Relaxed structures: Fddd InOF(101) on Imma Zn2SnO4(100) [spinel (110)]

1 cell of InOF(101) on 1 of Zn2SnO4(100), with [10-1] along [010]; the film is strained by +3.2% and +0.5% in the plane and −2.0% along its normal. The learned potential PET-MAD placed the film on the substrate, for up to three pairs of terminations. DFT then relaxed up to 6 Å on each side of the interface, with the rest of the substrate held and the rest of the film rigid, and the same atoms of each slab alone.

The strained slab of Fddd InOF(101) alone (28 F, 28 In and 28 O atoms), relaxed in r2SCAN+rVV10:
84
Lattice="6.236 0 0 0 8.6596 0 0 0 33.6" pbc="T T F"
F 2.421 0.397 6.962
O 2.441 5.994 7.566
O 5.416 8.178 7.621
F 6.174 3.058 7.82
F 3.034 2.849 7.962
In 4.122 1.064 8.179
In 1.199 7.75 8.181
In 1.462 4.326 8.303
In 4.302 6.499 8.453
O 0.057 5.944 8.986
O 3.1 8.082 9.195
F 0.791 0.724 9.596
F 3.784 4.815 9.703
O 4.383 1.659 10.259
O 1.308 3.782 10.352
In 0.117 2.067 11.075
In 0.141 5.522 11.098
F 4.789 7.008 11.083
In 3.258 3.334 11.159
F 1.608 7.079 11.224
In 3.227 8.575 11.164
O 2.091 1.634 11.891
O 5.23 3.785 11.873
F 5.801 0.546 12.536
F 2.682 4.879 12.536
O 0.161 5.959 13.2
O 3.28 8.126 13.201
In 2.131 1.207 13.959
F 0.57 2.713 13.952
F 3.691 2.712 13.956
In 5.248 4.219 13.959
In 2.129 6.392 13.961
In 5.247 7.693 13.959
O 4.098 5.955 14.716
O 0.979 8.13 14.716
F 4.691 0.549 15.379
F 1.574 4.876 15.378
O 2.171 1.629 16.043
O 5.289 3.796 16.044
In 4.139 2.062 16.803
In 1.021 3.363 16.802
In 4.141 5.537 16.801
F 2.579 7.043 16.794
F 5.7 7.042 16.798
In 1.021 8.549 16.801
O 6.107 1.626 17.559
O 2.988 3.8 17.558
F 3.584 0.546 18.221
F 0.465 4.879 18.221
O 4.18 5.959 18.885
O 1.062 8.126 18.886
In 6.15 1.207 19.643
F 1.473 2.712 19.64
F 4.588 2.713 19.637
In 3.03 4.219 19.644
In 6.148 6.392 19.645
In 3.03 7.693 19.644
O 1.881 5.955 20.401
O 4.997 8.13 20.401
F 2.474 0.549 21.063
F 5.593 4.876 21.063
O 6.183 1.636 21.713
O 3.045 3.784 21.735
In 5.021 3.335 22.44
F 0.437 7.085 22.377
In 5.051 8.571 22.442
In 1.923 2.06 22.528
In 1.899 5.524 22.506
F 3.488 7.01 22.529
O 3.898 1.653 23.348
O 0.735 3.781 23.256
F 4.503 4.812 23.91
F 1.235 0.739 24.02
O 5.181 8.077 24.418
O 1.981 5.945 24.623
In 3.979 6.49 25.166
In 0.575 4.316 25.308
In 4.168 1.068 25.432
In 0.845 7.754 25.434
F 5.222 2.864 25.672
F 2.092 3.047 25.805
O 2.872 8.177 25.989
O 5.848 5.996 26.053
F 5.865 0.407 26.654

The interface (28 F, 28 In, 92 O, 16 Sn and 32 Zn atoms), relaxed in r2SCAN+rVV10:
196
Lattice="6.236 0 0 0 8.6596 0 0 0 60.48" pbc="T T F"
O 6.038 6.796 7.879
O 0.669 1.798 8.072
Sn 0.138 8.655 8.512
Zn 0.736 5.498 8.668
O 4.754 8.602 9.671
Zn 1.648 1.905 9.754
O 1.516 4.312 9.796
O 1.656 8.512 9.774
O 4.718 4.628 9.863
Zn 4.628 6.718 9.963
O 3.034 2.311 11.106
Zn 4.685 1.179 11.173
O 0.119 2.265 11.226
Sn 3.134 4.346 11.159
Sn 6.201 4.283 11.277
O 6.176 6.345 11.309
O 3.19 6.373 11.309
Zn 1.556 7.447 11.336
O 1.583 4.298 12.608
Zn 1.571 2.182 12.74
O 4.642 4.304 12.651
Zn 4.68 6.451 12.787
O 4.673 8.648 12.843
O 1.563 0.047 12.873
Sn 0 0 14.241
Sn 3.118 0 14.241
O 0.106 2.038 14.241
O 3.013 2.038 14.241
Zn 4.677 3.108 14.241
Zn 1.559 5.552 14.241
O 3.224 6.622 14.241
O 6.13 6.622 14.241
O 1.559 0.006 15.64
O 4.677 8.654 15.64
Zn 1.559 2.165 15.737
Zn 4.677 6.495 15.737
O 1.559 4.324 15.834
O 4.677 4.335 15.834
Zn 4.677 1.222 17.233
O 0.106 2.292 17.233
O 3.013 2.292 17.233
Sn 0 4.33 17.233
Sn 3.118 4.33 17.233
O 3.224 6.368 17.233
O 6.13 6.368 17.233
Zn 1.559 7.438 17.233
O 1.559 4.324 18.632
O 4.677 4.335 18.632
Zn 1.559 2.165 18.729
Zn 4.677 6.495 18.729
O 1.559 0.006 18.826
O 4.677 8.654 18.826
Sn 0 0 20.225
Sn 3.118 0 20.225
O 0.106 2.038 20.225
O 3.013 2.038 20.225
Zn 4.677 3.108 20.225
Zn 1.559 5.552 20.225
O 3.224 6.622 20.225
O 6.13 6.622 20.225
O 1.559 0.006 21.624
O 4.677 8.654 21.624
Zn 1.559 2.165 21.721
Zn 4.677 6.495 21.721
O 1.559 4.324 21.818
O 4.677 4.335 21.818
Zn 4.677 1.222 23.217
O 0.106 2.292 23.217
O 3.013 2.292 23.217
Sn 0 4.33 23.217
Sn 3.118 4.33 23.217
O 3.224 6.368 23.217
O 6.13 6.368 23.217
Zn 1.559 7.438 23.217
O 1.559 4.324 24.616
O 4.677 4.335 24.616
Zn 1.559 2.165 24.713
Zn 4.677 6.495 24.713
O 1.559 0.006 24.81
O 4.677 8.654 24.81
Sn 0 0 26.209
Sn 3.118 0 26.209
O 0.106 2.038 26.209
O 3.013 2.038 26.209
Zn 4.677 3.108 26.209
Zn 1.559 5.552 26.209
O 3.224 6.622 26.209
O 6.13 6.622 26.209
O 1.556 0.025 27.605
O 4.679 8.62 27.59
Zn 1.565 2.182 27.69
Zn 4.676 6.468 27.684
O 1.552 4.321 27.773
O 4.689 4.355 27.819
Zn 4.674 1.164 29.177
O 0.052 2.283 29.221
O 3.057 2.291 29.183
Sn 0.031 4.338 29.22
Sn 3.095 4.348 29.197
O 3.209 6.392 29.225
O 6.154 6.38 29.244
Zn 1.549 7.493 29.241
O 1.574 4.146 30.543
Zn 1.508 2.039 30.583
O 4.684 4.472 30.572
Zn 4.724 6.692 30.591
O 1.548 0.035 30.791
O 4.684 0.013 30.753
Zn 4.457 3.162 31.896
Sn 3.122 8.629 31.958
O 2.941 1.966 32.187
O 3.734 6.838 32.515
F 0.02 2.934 32.742
O 0.746 6.108 33.439
O 3.919 4.002 33.615
F 1.456 0.404 33.794
F 4.407 0.486 33.831
In 2.754 5.751 34.05
In 2.669 2.348 34.204
In 5.942 7.72 34.163
In 5.874 4.453 34.295
O 1.582 3.98 34.997
O 4.699 6.15 35.036
F 5.412 2.71 35.562
F 2.224 7.208 35.623
O 2.807 1.75 36.208
O 5.947 8.335 36.22
In 1.661 0.052 37.037
In 4.791 1.345 37.046
In 1.659 3.531 37.05
F 0.045 4.985 37.057
F 3.201 5.031 37.145
In 4.752 6.559 37.05
O 0.535 1.786 37.807
O 3.636 8.3 37.801
F 4.219 2.87 38.456
F 1.1 7.197 38.456
O 1.697 3.95 39.121
O 4.815 6.117 39.12
F 2.108 0.704 39.875
F 5.224 0.703 39.872
In 0.549 2.209 39.878
In 3.665 4.383 39.879
In 0.547 5.684 39.88
In 3.666 7.857 39.879
O 5.633 3.946 40.636
O 2.516 6.12 40.636
F 3.109 2.867 41.298
F 6.228 7.2 41.298
O 0.588 1.787 41.962
O 3.707 8.28 41.963
In 5.674 0.053 42.721
In 2.556 1.354 42.723
In 5.675 3.527 42.721
F 0.997 5.033 42.714
F 4.118 5.034 42.718
In 2.558 6.539 42.721
O 4.525 1.79 43.478
O 1.406 8.276 43.478
F 2.001 2.87 44.14
F 5.118 7.197 44.141
O 5.716 3.95 44.806
O 2.597 6.117 44.805
F 3.006 0.703 45.556
F 6.127 0.704 45.56
In 4.567 2.209 45.563
In 1.447 4.383 45.564
In 4.565 5.684 45.565
In 1.448 7.857 45.563
O 3.415 3.946 46.321
O 0.298 6.12 46.321
F 0.891 2.867 46.983
F 4.01 7.2 46.982
O 4.601 1.78 47.633
O 1.463 8.292 47.655
F 5.091 4.99 48.296
In 3.439 0.081 48.36
In 0.341 1.356 48.447
In 3.469 3.505 48.361
F 1.905 5.065 48.449
In 0.317 6.551 48.425
O 5.388 8.295 49.175
O 2.316 1.762 49.267
F 2.921 7.264 49.829
F 5.888 2.677 49.94
O 3.598 3.999 50.337
O 0.399 6.131 50.543
In 2.397 5.586 51.086
In 5.229 7.76 51.228
In 2.586 2.348 51.352
In 5.499 4.321 51.354
F 3.64 0.552 51.592
F 0.51 0.369 51.725
O 1.289 3.898 51.909
O 4.266 6.08 51.973
F 4.283 3.009 52.574
